Relaxed structures from a DFT study of the gas-phase protolysis SiBr4 + HI → SiBr3I + HBr

They can include metastable forms and fragments. Learned potentials proposed many of the starting structures.

A free molecule (3 Br, 1 I and 1 Si atoms, singlet), relaxed in ωB97X-D3(BJ):
5
pbc="F F F"
Br 0.712 1.665 -1.242
Si -0.009 -0.004 -0.032
Br -2.186 -0.11 -0.183
Br 0.852 -1.863 -0.791
I 0.631 0.312 2.248
